Relaxed structures from a DFT study of an O vacancy near the interface of SiO2 on Si0.75Ge0.25(110) strained to Si

They can include metastable forms and reference structures, such as a clean host or a free molecule. Learned potentials proposed many of the starting structures, and made any amorphous part.

A periodic cell (Ge24H6O72Si128, charge +1, net moment 1 μB), relaxed in HSE06:
230
Lattice="10.8886 0 0 0 11.5491 0 -0.1192 0.8476 31.2664" pbc="T T T"
Si 7.935 2.15 0.637
Si 1.476 4.034 0.604
Si 7.893 6.067 0.641
Si 1.5 0.257 0.657
Si 1.596 7.889 0.748
Si 6.649 0.186 0.807
Si 2.892 2.16 0.791
Si 2.842 5.943 0.823
Si 6.636 8.022 0.846
Si 8.067 9.876 0.758
Si 6.658 4.101 0.86
Si 2.806 9.882 0.868
Si 10.873 0.271 2.513
Si 9.475 2.169 2.477
Si 10.868 4.089 2.479
Si 9.461 6.001 2.45
Ge 10.862 7.935 2.529
Si 9.499 9.905 2.608
Si 5.413 0.229 2.788
Si 4.054 2.126 2.797
Si 4.067 5.989 2.788
Ge 5.391 7.965 2.836
Si 4.046 9.906 2.821
Ge 5.419 4.062 2.855
Si 8.178 2.165 4.5
Si 1.276 4.133 4.496
Si 8.206 6.018 4.503
Si 1.218 0.247 4.554
Si 6.802 0.274 4.646
Ge 2.608 2.167 4.649
Si 2.653 6.02 4.627
Si 1.29 7.923 4.583
Ge 8.187 9.881 4.617
Si 6.877 4.096 4.692
Si 6.838 7.917 4.695
Ge 2.629 9.888 4.693
Si 10.851 0.222 6.528
Ge 9.477 2.149 6.509
Ge -0.013 4.129 6.511
Si 4.075 6.024 6.52
Si 9.505 6.067 6.469
Si -0.022 7.96 6.539
Si 5.453 0.238 6.572
Ge 4.072 2.189 6.598
Si 5.467 4.127 6.567
Si 5.429 7.951 6.582
Si 4.081 9.878 6.6
Si 9.518 9.867 6.589
Ge 8.124 6.048 8.423
Ge 1.35 0.251 8.483
Si 6.791 0.251 8.496
Si 2.703 2.207 8.541
Si 8.12 2.176 8.481
Si 1.34 4.093 8.494
Si 6.772 4.089 8.501
Ge 2.718 6.038 8.488
Si 1.339 7.983 8.472
Si 6.748 7.992 8.531
Si 2.74 9.857 8.528
Si 8.144 9.883 8.499
Si 9.487 2.178 10.401
Si -0.014 4.075 10.414
Si 4.08 6.08 10.439
Ge 9.546 6.054 10.398
Si 0.017 8.014 10.425
Si 9.513 9.892 10.412
Si -0.038 11.812 10.442
Si 4.014 2.192 10.471
Ge 5.416 4.116 10.466
Si 5.433 7.978 10.486
Si 4.039 9.851 10.487
Ge 5.406 11.805 10.452
Si 8.135 2.189 12.328
Si 2.677 2.183 12.394
Si 1.32 4.096 12.352
Si 6.786 4.09 12.415
Ge 2.673 6.064 12.354
Ge 8.137 6.05 12.383
Si 1.307 8.021 12.401
Si 6.747 7.99 12.439
Si 2.707 9.898 12.426
Ge 8.164 9.896 12.386
Si 1.345 11.802 12.357
Si 6.779 11.833 12.407
Si 4.057 2.172 14.298
Ge 9.523 2.22 14.259
Si 5.423 4.073 14.323
Si 0.013 4.155 14.296
Ge 4.104 6.071 14.326
Si 9.538 6.067 14.301
Si -0.025 7.986 14.348
Ge 0.019 11.783 14.346
Si 5.419 11.829 14.324
Si 5.427 8.04 14.394
Si 4.034 9.925 14.392
Si 9.489 9.867 14.373
Si 1.467 4.106 16.147
Ge 8.077 6.065 16.181
Si 2.783 2.174 16.255
Ge 8.197 2.203 16.277
Si 6.74 4.101 16.253
Si 2.733 6.043 16.258
Si 8.077 9.92 16.253
Si 6.752 11.834 16.257
Si 1.358 11.857 16.331
Ge 1.314 7.983 16.355
Si 6.695 8.031 16.385
Si 2.715 9.935 16.378
Si 9.522 5.955 18.032
Si 0.195 4.212 18.059
Si 4.119 2.193 18.203
Si 9.67 2.349 18.182
Si 5.447 4.12 18.219
Si 4.044 6.004 18.191
Si 10.66 7.992 18.232
Si 9.409 9.989 18.159
Si -0.036 11.832 18.249
Si 5.455 11.81 18.219
Si 5.292 7.962 18.362
Si 4.001 9.989 18.385
O 8.603 5.526 19.335
H 3.195 2.189 19.375
O 8.661 2.78 19.415
O 1.048 4.363 19.478
O 3.104 6.014 19.54
O 6.441 11.756 19.541
O 6.399 4.114 19.572
O 8.527 10.122 19.552
O 0.852 11.607 19.618
O 6.101 7.7 19.8
O 3.114 10.281 19.761
Si 7.972 4.157 19.923
Si 1.914 5.371 20.405
Si 0.269 7.941 20.509
Si 7.436 10.881 20.457
Si 1.756 10.663 20.567
O 1.017 6.577 20.992
O 1.048 9.279 21.001
H 9.839 7.962 21.172
Si 6.122 8.223 21.318
O 6.655 9.746 21.308
O 8.251 4.206 21.489
O 8.113 11.888 21.526
O 2.521 4.562 21.653
O 4.644 8.25 22.002
O 1.921 11.468 21.958
O 6.991 7.271 22.32
O 3.086 2.131 22.501
O 4.971 3.99 22.552
Si 3.374 3.71 22.687
Si 8.72 4.648 22.942
Si 7.73 0.853 23.004
O 6.656 2.045 22.974
Si 2.09 1.026 23.114
O 9.183 6.206 23.052
O 9.961 3.746 23.423
Si 8.101 7.325 23.51
O 0.725 1.72 23.646
Si 6.105 3.429 23.574
Si 4.446 8.371 23.594
O 8.399 8.924 23.706
O 9.065 1.284 23.783
O 7.369 4.408 23.827
O 7.024 11.216 23.82
O 3.204 9.322 23.951
Si 10.221 2.334 24.166
O 2.952 4.04 24.227
O 4.103 6.907 24.214
O 5.784 8.977 24.296
H 0.394 9.777 24.41
Si 7.2 9.763 24.443
O 2.738 11.837 24.413
O 5.353 3.237 25.008
Si 2.498 10.345 24.973
O 7.812 6.91 25.069
O 0.937 9.992 25.169
Si 3.908 3.765 25.51
Si 3.55 6.635 25.706
O 10.129 2.613 25.769
O 1.944 6.833 25.801
O 7.518 9.963 26.017
O 10.243 7.218 26.25
O 9.018 4.941 26.347
O 4.019 5.199 26.26
Si 8.764 6.533 26.321
O 3.256 2.674 26.483
O 3.185 10.183 26.459
O 4.254 7.752 26.647
H 6.189 12.068 26.63
Si 9.474 3.51 26.943
Si 0.811 7.099 26.923
Si 6.722 10.808 27.149
Si 4.13 9.197 27.286
O 8.019 7.093 27.644
O 8.184 2.821 27.653
O 1.18 8.469 27.718
O 5.498 9.869 27.687
O 1.367 1.376 27.816
Si 2.649 2.347 27.928
O 0.911 5.961 28.051
O 10.513 3.728 28.16
O 7.642 11.06 28.439
O 10.196 11.482 28.507
O 2.197 3.728 28.647
O 3.738 1.55 28.825
Si 0.821 4.56 28.833
O 7.315 4.966 28.905
O 3.516 8.765 28.881
Si 7.468 3.371 29
Si 7.318 6.558 28.986
O 1.765 10.681 29.042
Si 0.767 11.963 28.958
O 5.96 2.826 29.099
O 5.768 7.115 29.056
Si 1.771 9.097 29.05
Si 9.024 10.525 29.095
Si 4.795 2.085 29.921
Si 4.664 7.879 29.933
O 8.339 2.974 30.317
O 8.181 7.02 30.281
O 0.696 1.118 30.409
O 0.575 4.843 30.404
O 1.086 8.536 30.373
O 3.672 6.898 30.7
O 8.945 10.7 30.704
O 5.48 0.905 30.785
O 3.973 3.06 30.914
O 5.393 8.954 30.859
H 5.554 4.992 31.018
H 3.634 10.728 30.996

A periodic cell (Ge24H6O72Si128), relaxed in HSE06:
230
Lattice="10.8886 0 0 0 11.5491 0 -0.1192 0.8476 31.2664" pbc="T T T"
Si 1.497 0.334 0.647
Si 1.515 4.1 0.563
Si 7.98 6.089 0.631
Si 7.951 2.165 0.654
Si 2.866 6.043 0.689
Si 1.476 7.911 0.675
Si 2.733 9.893 0.724
Si 6.656 0.21 0.833
Si 2.911 2.21 0.794
Si 6.703 4.14 0.843
Si 8.085 9.909 0.825
Si 6.704 8.027 0.861
Si 0.006 0.305 2.526
Si 9.504 2.206 2.477
Si 0.023 4.125 2.467
Si 9.502 6.029 2.471
Ge 0.02 7.958 2.588
Si 9.538 9.929 2.648
Si 4.03 6.046 2.722
Si 3.992 9.914 2.709
Si 5.37 0.242 2.772
Si 4.07 2.179 2.795
Ge 5.418 4.13 2.817
Ge 5.389 7.996 2.811
Si 8.164 2.196 4.474
Si 1.291 4.161 4.494
Si 8.207 6.048 4.497
Si 1.241 0.273 4.554
Si 6.788 0.293 4.62
Ge 2.623 2.199 4.647
Si 2.671 6.047 4.611
Si 1.306 7.945 4.623
Ge 8.186 9.907 4.624
Si 6.866 4.134 4.669
Si 6.828 7.946 4.681
Ge 2.65 9.907 4.651
Si 10.854 0.246 6.517
Ge 9.468 2.17 6.486
Ge -0.017 4.151 6.497
Si 4.085 6.043 6.507
Si 9.502 6.091 6.466
Si 5.461 0.259 6.561
Ge 4.08 2.21 6.596
Si 5.474 4.148 6.559
Si -0.022 7.982 6.558
Si 5.436 7.972 6.576
Si 4.088 9.9 6.572
Si 9.517 9.89 6.594
Ge 8.126 6.064 8.422
Ge 1.348 0.268 8.476
Si 6.793 0.266 8.489
Si 2.703 2.223 8.535
Si 8.125 2.19 8.469
Si 1.335 4.107 8.483
Si 6.776 4.103 8.494
Ge 2.718 6.051 8.473
Si 1.339 7.999 8.481
Si 6.75 8.008 8.527
Si 2.741 9.874 8.505
Si 8.147 9.899 8.504
Si 9.488 2.188 10.391
Si -0.012 4.084 10.409
Si 4.077 6.089 10.428
Ge 9.546 6.064 10.398
Si 0.018 8.024 10.432
Si 9.513 9.902 10.417
Si -0.036 11.821 10.438
Ge 5.404 11.815 10.443
Si 4.01 2.203 10.466
Ge 5.415 4.126 10.457
Si 5.43 7.988 10.478
Si 4.035 9.861 10.471
Si 8.13 2.193 12.314
Si 1.318 4.101 12.348
Ge 2.673 6.068 12.347
Si 2.676 2.187 12.392
Si 6.781 4.093 12.409
Ge 8.134 6.054 12.384
Si 1.305 8.024 12.406
Si 6.742 7.994 12.433
Si 2.707 9.901 12.415
Ge 8.16 9.9 12.388
Si 1.344 11.804 12.354
Si 6.773 11.836 12.4
Ge 9.52 2.217 14.241
Si 4.053 2.171 14.297
Si 5.42 4.071 14.321
Si 0.008 4.154 14.291
Ge 4.098 6.069 14.325
Si 9.53 6.065 14.306
Ge 0.015 11.78 14.343
Si 5.416 11.827 14.32
Si -0.031 7.983 14.351
Si 5.424 8.038 14.389
Si 4.029 9.922 14.384
Si 9.482 9.865 14.378
Si 1.456 4.097 16.146
Ge 8.073 6.057 16.193
Si 2.775 2.166 16.252
Ge 8.201 2.193 16.259
Si 6.739 4.09 16.25
Si 2.72 6.035 16.254
Si 8.076 9.913 16.263
Si 1.351 11.848 16.329
Si 6.752 11.828 16.251
Ge 1.296 7.974 16.361
Si 6.689 8.025 16.382
Si 2.704 9.924 16.367
Si 0.19 4.199 18.064
Si 9.511 5.936 18.053
Si 4.113 2.18 18.198
Si 9.671 2.327 18.164
Si 5.441 4.105 18.213
Si 4.033 5.986 18.184
Si 10.647 7.978 18.247
Si 9.4 9.981 18.179
Si 5.446 11.795 18.206
Si 5.274 7.949 18.348
Si -0.031 11.815 18.257
Si 3.99 9.978 18.368
H 3.191 2.176 19.37
O 8.627 2.74 19.369
O 8.603 5.487 19.358
O 1.044 4.347 19.48
O 3.105 5.983 19.539
O 6.414 11.722 19.536
O 6.386 4.097 19.569
O 8.524 10.133 19.571
O 0.857 11.6 19.625
O 3.119 10.281 19.746
O 6.078 7.681 19.779
Si 7.96 4.11 19.922
Si 1.916 5.348 20.414
Si 0.28 7.933 20.521
Si 7.405 10.862 20.473
Si 1.772 10.66 20.577
O 1.025 6.564 20.99
O 1.072 9.267 20.988
H 9.853 7.959 21.185
Si 6.094 8.179 21.31
O 6.635 9.704 21.299
O 8.251 4.089 21.484
O 8.037 11.894 21.541
O 2.514 4.535 21.659
O 4.617 8.203 21.989
O 1.965 11.462 21.955
O 6.971 7.185 22.262
O 3.067 2.122 22.558
O 4.951 3.967 22.579
Si 3.352 3.7 22.726
Si 8.717 4.574 22.928
Si 7.684 0.824 23.043
O 9.175 6.134 22.976
O 6.582 1.992 23.077
Si 2.086 0.989 23.153
O 9.962 3.701 23.438
Si 8.097 7.25 23.442
O 0.701 1.67 23.644
Si 6.071 3.417 23.623
Si 4.441 8.343 23.593
O 8.42 8.843 23.573
O 9.029 1.268 23.787
O 7.366 4.368 23.814
O 7.032 11.148 23.836
O 3.244 9.338 23.966
Si 10.209 2.283 24.181
O 4.049 6.897 24.222
O 5.838 8.89 24.213
O 2.923 4.07 24.251
Si 7.25 9.665 24.376
O 2.728 11.825 24.461
H 0.503 9.223 24.77
O 0.874 10.089 24.934
O 7.829 6.854 25.012
Si 2.473 10.317 24.995
O 5.325 3.328 25.066
Si 3.866 3.84 25.554
O 10.127 2.553 25.784
Si 3.589 6.756 25.772
O 2.009 7.099 25.95
O 7.681 9.767 25.921
O 10.287 7.109 26.094
O 9.012 4.878 26.308
O 3.94 5.274 26.309
Si 8.795 6.475 26.258
O 3.227 2.725 26.512
O 3.038 10.099 26.504
O 4.442 7.865 26.566
Si 9.471 3.467 26.946
H 7.106 12.075 26.856
Si 0.76 7.128 26.974
Si 7.025 10.639 27.12
Si 4.189 9.286 27.297
O 5.489 10.214 27.292
O 8.151 7.057 27.625
O 8.173 2.806 27.662
O 1.372 1.366 27.839
O 0.753 8.458 27.871
Si 2.649 2.342 27.956
O 0.907 5.899 27.988
O 10.509 3.691 28.166
O 7.822 10.246 28.47
O 9.905 11.928 28.601
O 2.188 3.705 28.705
O 3.763 1.561 28.833
Si 0.811 4.542 28.834
O 3.881 8.866 28.834
O 7.441 4.975 28.944
Si 7.496 3.377 29.018
Si 7.447 6.571 28.995
Si 0.576 12.14 29.006
O 5.967 2.887 29.108
O 5.931 7.131 29.094
Si 0.285 9.319 29.147
Si 9.22 10.55 29.195
O 1.23 10.662 29.197
Si 4.823 2.104 29.921
Si 4.776 7.978 29.858
O 8.345 2.938 30.336
O 8.329 7.036 30.288
O 0.659 1.363 30.43
O 0.556 4.869 30.396
O 0.5 8.527 30.545
O 3.784 6.982 30.662
O 5.542 0.928 30.767
O 8.941 10.777 30.771
O 4.009 3.062 30.936
O 5.516 8.987 30.875
H 3.58 10.76 30.871
H 5.606 5.027 30.997

A periodic cell (Ge48H12O145Si256, charge +2), relaxed in HSE06:
461
Lattice="10.8886 11.5491 0 -10.8886 11.5491 0 -0.1192 0.8476 31.2664" pbc="T T T"
Si 1.453 4.072 0.519
Si -2.936 6.095 0.63
Si 1.446 7.9 0.635
Si -9.357 11.836 0.641
Si 1.505 11.865 0.642
Si -2.957 13.723 0.646
Si 1.465 15.59 0.599
Si -2.927 17.639 0.634
Si 2.822 6.016 0.675
Si 2.725 9.872 0.714
Si 1.603 19.431 0.732
Si -4.235 8.03 0.777
Si 6.707 8.048 0.83
Si -8.084 9.885 0.831
Si -2.865 9.942 0.77
Si 8.048 9.978 0.77
Si -4.283 11.791 0.846
Si 2.907 13.746 0.794
Si -8.006 13.762 0.769
Si -4.21 15.694 0.838
Si 2.845 17.483 0.823
Si 6.568 11.759 0.903
Si 6.701 15.692 0.871
Si 7.821 13.705 1.155
Si 0.034 0.263 2.527
Si 0.024 4.151 2.471
Si -1.406 6.033 2.47
Si -0.017 11.838 2.502
Si -1.417 13.733 2.479
Si -0.018 15.646 2.483
Si -1.412 17.559 2.465
Ge -0.013 19.493 2.52
Si -1.304 2.198 2.649
Ge 0.009 7.958 2.563
Si -1.387 9.913 2.597
Si -1.366 21.477 2.586
Si 4.003 6.042 2.707
Si 3.966 9.878 2.71
Ge -5.476 7.982 2.786
Ge 5.393 7.987 2.791
Si -6.845 9.914 2.79
Si -5.521 11.819 2.803
Si 5.301 11.785 2.844
Si -6.853 13.731 2.784
Si 4.027 13.718 2.815
Ge -5.496 15.676 2.81
Si 4.087 17.555 2.774
Ge 5.438 15.611 2.895
Si 1.293 4.17 4.501
Si -2.675 6.046 4.509
Si 1.212 11.802 4.542
Si -2.733 13.743 4.486
Si 1.269 15.703 4.5
Si -2.694 17.588 4.498
Si 2.671 6.056 4.614
Si 1.285 7.938 4.615
Ge -2.703 9.907 4.603
Ge 8.186 9.884 4.59
Si -9.636 11.807 4.566
Si -4.099 11.844 4.638
Si 6.783 11.815 4.643
Ge -8.277 13.749 4.648
Si 8.157 13.718 4.588
Si 2.668 17.577 4.622
Si 1.3 19.484 4.575
Si -4.051 7.941 4.671
Si 6.814 7.933 4.676
Ge -8.239 9.888 4.683
Ge 2.631 9.896 4.657
Ge 2.583 13.738 4.666
Si -4.041 15.677 4.661
Si 6.894 15.673 4.724
Si -0.025 0.222 6.528
Ge -0.012 4.152 6.507
Si 4.081 6.043 6.512
Si -1.385 6.087 6.477
Si -0.044 11.788 6.518
Ge -1.424 13.716 6.492
Ge -0.026 15.699 6.509
Si -1.398 17.634 6.465
Si 4.076 17.591 6.521
Si -0.022 19.515 6.528
Ge -1.391 2.153 6.56
Si -5.452 7.964 6.568
Si -0.027 7.98 6.558
Si 5.432 7.969 6.579
Si -6.797 9.89 6.595
Si -1.38 9.885 6.585
Si 4.076 9.889 6.577
Si -5.432 11.804 6.57
Si 5.451 11.793 6.579
Ge 4.072 13.746 6.596
Ge -6.811 13.756 6.595
Si -5.42 15.694 6.559
Si 5.459 15.689 6.581
Si -1.372 21.424 6.571
Ge -2.766 6.059 8.428
Ge -2.768 17.611 8.424
Si 1.342 4.106 8.49
Ge 2.719 6.053 8.48
Si -4.139 8.004 8.523
Si 1.337 7.996 8.481
Si 6.746 8.006 8.529
Si -8.145 9.863 8.519
Si -2.747 9.896 8.498
Si 2.735 9.871 8.512
Si 8.148 9.89 8.489
Ge -9.531 11.807 8.485
Si -4.098 11.814 8.496
Ge 1.342 11.813 8.476
Si 6.793 11.805 8.499
Si -2.766 13.737 8.476
Si 8.117 13.732 8.508
Si -8.185 13.767 8.535
Si 2.698 13.766 8.538
Si -4.115 15.65 8.494
Si 6.773 15.648 8.508
Si 1.336 15.654 8.487
Ge 2.714 17.599 8.486
Si 1.336 19.544 8.464
Si -1.394 2.185 10.415
Si -0.009 4.084 10.412
Ge -1.34 6.062 10.398
Si 4.08 6.088 10.433
Si 0.017 8.023 10.432
Si -1.377 9.9 10.412
Ge -5.484 11.813 10.449
Si -0.039 11.819 10.441
Si -1.4 13.736 10.397
Si -0.013 15.632 10.412
Ge -1.343 17.611 10.396
Si 4.08 17.637 10.435
Si 0.018 19.57 10.42
Si -1.374 21.448 10.404
Si -0.034 23.365 10.441
Si -5.455 7.985 10.478
Si 5.43 7.987 10.484
Si -6.849 9.857 10.479
Si 4.033 9.859 10.477
Ge 5.403 11.81 10.45
Si 4.011 13.747 10.467
Si -6.875 13.75 10.466
Ge -5.472 15.673 10.459
Ge 5.412 15.671 10.467
Si 1.324 4.102 12.348
Si -2.754 13.744 12.323
Si 8.134 13.742 12.333
Si 1.32 15.65 12.349
Ge -2.751 6.055 12.38
Ge 2.677 6.069 12.351
Si -4.139 7.995 12.431
Si 1.309 8.024 12.405
Si 6.745 7.996 12.438
Si -8.18 9.901 12.417
Ge -2.725 9.903 12.387
Si 2.707 9.902 12.422
Ge 8.163 9.901 12.376
Si -9.54 11.806 12.355
Si -4.109 11.839 12.403
Si 1.344 11.805 12.358
Si 6.778 11.836 12.402
Si -8.209 13.737 12.39
Si 2.675 13.735 12.391
Si -4.103 15.644 12.41
Si 6.787 15.643 12.412
Ge -2.753 17.605 12.38
Ge 2.674 17.617 12.351
Si 1.309 19.573 12.394
Ge -1.363 2.22 14.26
Si 0.013 4.157 14.29
Si -1.349 6.068 14.294
Ge 4.106 6.072 14.326
Si -5.466 11.831 14.32
Ge 0.019 11.784 14.35
Si 5.418 11.828 14.318
Si -6.828 13.724 14.294
Si 4.056 13.721 14.294
Ge -1.365 13.769 14.255
Si -5.463 15.624 14.322
Si 5.422 15.621 14.318
Si 0.011 15.706 14.293
Si -1.353 17.617 14.298
Ge 4.106 17.619 14.323
Si -0.025 19.533 14.339
Ge 0.019 23.333 14.342
Si -5.459 8.04 14.385
Si -0.024 7.986 14.35
Si 5.429 8.04 14.398
Si -6.85 9.926 14.378
Si -1.399 9.868 14.375
Si 4.033 9.924 14.39
Si -1.398 21.416 14.36
Si 1.467 4.106 16.14
Si 1.464 15.653 16.144
Ge -2.808 6.061 16.173
Si 8.079 9.912 16.237
Si -4.129 11.833 16.25
Si 6.755 11.827 16.244
Si -8.105 13.726 16.248
Si 2.779 13.721 16.249
Si 6.743 15.645 16.243
Ge -2.809 17.613 16.184
Si 2.733 6.044 16.258
Si -2.808 9.917 16.258
Si -9.526 11.858 16.324
Si 1.357 11.854 16.338
Ge 8.197 13.746 16.276
Ge -2.684 13.75 16.277
Si -4.144 15.646 16.253
Si 2.733 17.59 16.254
Ge 1.315 19.526 16.344
Si -4.189 8.025 16.375
Ge 1.31 7.981 16.359
Si 6.694 8.026 16.395
Si -8.175 9.931 16.355
Si 2.713 9.932 16.377
Si -1.366 5.951 18.024
Si -1.361 17.498 18.034
Si 0.193 4.206 18.051
Si 0.2 15.755 18.063
Si -1.468 21.526 18.136
Si -1.218 2.342 18.18
Si 4.044 5.997 18.193
Si -0.231 7.987 18.239
Si -1.482 9.987 18.173
Si -5.437 11.805 18.204
Si 5.453 11.801 18.202
Si -6.768 13.739 18.196
Si 4.12 13.734 18.192
Si -1.212 13.891 18.186
Si -5.438 15.664 18.22
Si 5.446 15.66 18.203
Si 4.045 17.542 18.186
Si -0.217 19.533 18.226
Si -0.031 23.374 18.243
Si -5.596 7.951 18.346
Si -6.882 9.975 18.35
Si -0.03 11.824 18.265
Si 5.286 7.955 18.38
Si 3.997 9.983 18.387
O -2.294 5.523 19.319
O -2.283 17.07 19.335
H -7.694 13.728 19.366
H 3.199 13.73 19.366
O -2.23 14.324 19.409
O 8.663 14.329 19.411
O 1.048 4.348 19.467
O 3.102 5.997 19.539
O 8.524 10.094 19.516
O -4.462 11.746 19.532
O 6.451 11.748 19.512
O 1.058 15.905 19.479
O 3.122 17.539 19.546
O -2.365 10.131 19.564
O -10.028 11.596 19.609
O 0.852 11.594 19.637
O -4.487 15.659 19.571
O 6.394 15.653 19.555
O -7.771 10.25 19.723
O -4.795 7.702 19.788
O 6.066 7.689 19.827
O 3.118 10.283 19.764
Si -2.923 4.155 19.912
Si -2.914 15.701 19.926
Si 1.915 5.348 20.404
Si 7.446 10.868 20.423
Si 1.926 16.906 20.413
Si 0.275 7.922 20.517
Si -9.112 10.649 20.545
Si -3.471 10.883 20.462
Si 0.282 19.484 20.507
Si 1.763 10.65 20.585
O 1.015 6.552 20.991
O 1.064 9.255 21
O 1.034 18.122 20.987
O 1.059 20.825 20.996
H -1.042 7.949 21.181
H -1.038 19.502 21.163
Si -4.783 8.217 21.309
Si 6.118 8.23 21.343
O -4.25 9.74 21.305
O 6.668 9.746 21.284
O -2.66 4.218 21.477
O -2.819 11.903 21.53
O 8.146 11.885 21.463
O -2.628 15.743 21.489
O 2.52 4.521 21.639
O 2.522 16.097 21.667
O -8.889 11.459 21.919
O -6.262 8.237 21.99
O 1.925 11.435 21.984
O 4.66 8.287 22.056
O -3.914 7.257 22.304
O -3.877 18.826 22.321
O -7.737 13.668 22.532
O 3.073 13.651 22.499
O 4.969 15.506 22.548
O -5.909 15.566 22.561
Si 3.372 15.226 22.692
Si -7.5 15.261 22.698
Si -2.171 4.63 22.932
Si 7.753 12.38 22.947
O 6.677 13.571 22.922
Si -2.157 16.193 22.941
Si -3.187 12.407 23.018
O -4.262 13.599 23.02
O -1.692 17.749 23.045
O -1.724 6.192 23.058
Si -8.75 12.552 23.091
Si 2.082 12.55 23.138
O -0.917 3.722 23.363
O -0.923 15.287 23.428
Si -2.814 7.309 23.501
Si -2.77 18.87 23.515
O 0.754 1.697 23.56
Si -6.46 8.344 23.585
O 0.707 13.253 23.633
Si 6.114 14.935 23.553
Si -4.786 15.006 23.597
Si 4.483 8.401 23.659
O -2.516 8.906 23.698
O 7.048 11.183 23.734
O 9.09 12.808 23.724
O -2.429 20.458 23.712
O -3.513 4.367 23.824
O -3.878 11.207 23.824
O -1.843 12.832 23.781
O -3.506 15.965 23.828
O -7.722 9.265 23.952
O 3.283 9.392 24.038
Si -0.634 2.303 24.087
O 2.946 4.062 24.225
O 4.073 6.937 24.237
Si -0.676 13.869 24.166
O 2.963 15.541 24.24
O 4.126 18.42 24.204
O -5.133 8.974 24.283
O 5.867 8.952 24.321
Si -3.71 9.748 24.435
H 0.462 9.727 24.394
Si 7.266 9.77 24.44
O -8.155 11.794 24.405
H 0.344 21.3 24.434
O 2.711 11.858 24.464
Si -8.417 10.306 24.966
O 5.367 14.717 24.985
O -5.538 14.867 25.034
O -3.128 6.891 25.056
Si 2.511 10.366 25.068
O -3.064 18.445 25.071
O 0.945 9.975 25.182
O 0.909 21.525 25.173
Si 3.935 15.253 25.508
Si -6.993 15.386 25.522
O -0.689 2.56 25.695
Si 3.573 18.12 25.689
Si 3.534 6.726 25.752
O -0.767 14.136 25.771
O 1.967 18.301 25.775
O 1.925 6.927 25.865
O -3.405 9.933 26.014
O 7.635 10.083 25.985
O -1.729 4.925 26.158
O -0.711 7.269 26.224
O 4.069 16.694 26.245
O -0.609 18.725 26.17
O 3.966 5.261 26.285
Si -2.13 6.482 26.263
H 6.176 12.153 26.297
O -1.851 16.469 26.343
Si -2.094 18.063 26.307
O -7.731 10.132 26.455
O 3.303 14.174 26.508
O -7.624 14.267 26.485
O 4.281 7.855 26.613
O 3.117 10.225 26.57
H -4.83 11.986 26.578
O -6.646 7.687 26.659
Si -1.421 3.484 26.794
Si 0.733 7.097 26.94
Si -1.424 15.033 26.944
Si 0.822 18.584 26.878
Si 6.714 10.978 26.989
Si -4.247 10.758 27.123
Si -6.802 9.134 27.282
O 8.025 14.441 27.283
Si 4.138 9.263 27.38
O 5.54 10.019 27.51
O -2.928 6.794 27.635
O -2.734 14.372 27.644
O -5.423 9.78 27.688
O -2.757 18.645 27.66
O 1.181 19.948 27.687
O -9.469 12.863 27.767
O 1.356 12.903 27.791
O 0.735 5.825 27.927
O 1.024 8.357 27.895
Si -8.24 13.893 27.909
Si 2.64 13.856 27.929
O 0.89 17.458 28.018
O -0.521 3.604 28.148
O -0.388 15.228 28.175
O 7.514 11.463 28.299
O -3.371 11.055 28.427
O 10.041 11.889 28.529
O 2.088 3.676 28.639
O -0.997 12.102 28.594
O 2.193 15.25 28.632
O -1.209 9.495 28.692
Si 0.692 4.479 28.784
O -7.14 13.133 28.826
Si 7.414 14.687 28.763
Si 0.813 16.072 28.825
O -7.405 8.718 28.879
O 3.787 8.827 28.905
Si -10.188 12.018 28.93
O 3.676 13.05 28.885
O 5.84 14.404 28.933
O -3.455 16.532 28.944
Si -3.531 6.322 29.036
O -9.363 10.622 29.005
Si 0.564 12.167 28.983
Si -3.403 14.935 29.007
Si -3.459 18.129 29.012
Si 1.71 20.596 29.029
O -5.102 6.875 29.117
Si 0.354 9.232 29.051
O 1.119 10.656 29.144
Si -1.935 10.886 29.092
O -4.933 14.446 29.105
O -4.98 18.676 29.116
O -3.344 4.708 29.162
Si 8.626 12.033 29.288
O 8.231 13.596 29.7
Si -6.199 7.774 29.897
Si 4.744 7.956 29.881
Si -6.091 13.692 29.917
Si 4.765 13.672 29.893
O -2.671 6.933 30.272
O -2.561 14.485 30.329
O -2.565 18.576 30.303
O 0.473 4.794 30.363
O -10.162 12.707 30.397
O 0.711 12.918 30.409
O 0.584 16.389 30.395
O 1.084 20.016 30.372
O 0.446 8.559 30.517
O 8.733 11.133 30.625
O 3.79 6.933 30.697
O -2.048 10.923 30.696
O 3.682 18.396 30.708
O -5.452 8.885 30.767
O -5.42 12.514 30.797
O 5.543 12.574 30.79
O 5.489 8.989 30.875
H -7.263 10.726 30.949
H 3.573 10.758 30.86
O -6.923 14.669 30.901
O 3.982 14.661 30.903
H 5.597 16.416 31.044
H -5.294 16.575 30.982
